Computed properties of Ba4N2HI (R-3m)

This crystal was derived from Ba4N2HBr (R-3m; itself a constructed crystal) by replacing Br by I.

Structure relaxed by r2SCAN in our DFT code. Relaxed separately: the hybrid HSE06 (our DFT code) and PBEsol (our DFT code).

Computing times, on virtual CPUs of a shared AMD EPYC server
Method | k-points | One run
r2SCAN (our DFT code) | 8×8×8 | 80 s on 1 CPU
PBEsol (our DFT code) | 8×8×8 | 61 s on 1 CPU
r2SCAN+D3(BJ)-ATM (our DFT code) | 8×8×8 | 44 s on 1 CPU
DSH (VASP) | 4×4×4 | not given
HSE06 (our DFT code) | 4×4×4 | 40 s on 2 CPUs
One run is the wall time to compute the 8-atom cell from scratch, at fixed geometry with those k-points, plus any analysis of its bands, orbitals and charges, which differs between methods. One run of DSH (VASP) leaves out the run for its permittivity. Semilocal runs correct the energies, forces and stresses of HSE06 (our DFT code) for a coarse k-mesh, and a single run's time leaves them out.

Spin-orbit coupling is left out of the properties listed below, though the crystal holds I. The formation energy's elemental references include the I2 molecule. A static permittivity above about 25 can be sensitive to the pseudopotential for Ba. Programs then differ by 10 to 40%, and two that agree can share an error. The HSE06 k-mesh is coarse, which can put its gap about 0.05 eV off.

The crystal is trigonal, R-3m (No. 166, hexagonal axes), with a = 4.116 Å, c = 45.648 Å. Its sites are H 3a (0, 0, 0); N 6c (0, 0, 0.2591); I 3b (0, 0, 1/2); Ba 6c (0, 0, 0.1063), 6c (0, 0, 0.3752).

At 0 K, r2SCAN finds no imaginary vibration at the zone centre.

Property | Method and value
Band gap (eV) | r2SCAN gives 1.37, HSE06 gives 2.00, PBEsol gives 0.99
Formation energy (eV/atom) | r2SCAN gives −0.989, HSE06 gives −0.827, PBEsol gives −0.887
Volume per atom (Å³) | r2SCAN gives 27.91, HSE06 gives 27.76, PBEsol gives 26.67
Mean static permittivity | r2SCAN gives 56.2
Bulk modulus (GPa) | HSE06 gives 36, PBEsol gives 38
Harmonic-mean electron mass (m_e) | r2SCAN gives 0.754, HSE06 gives 0.736, PBEsol gives 0.708

In r2SCAN the gap is indirect; the valence edge is mainly N p; the conduction edge is mainly Ba d. The hybrid DSH in the program VASP disagrees on the band gap, giving 2.76 eV.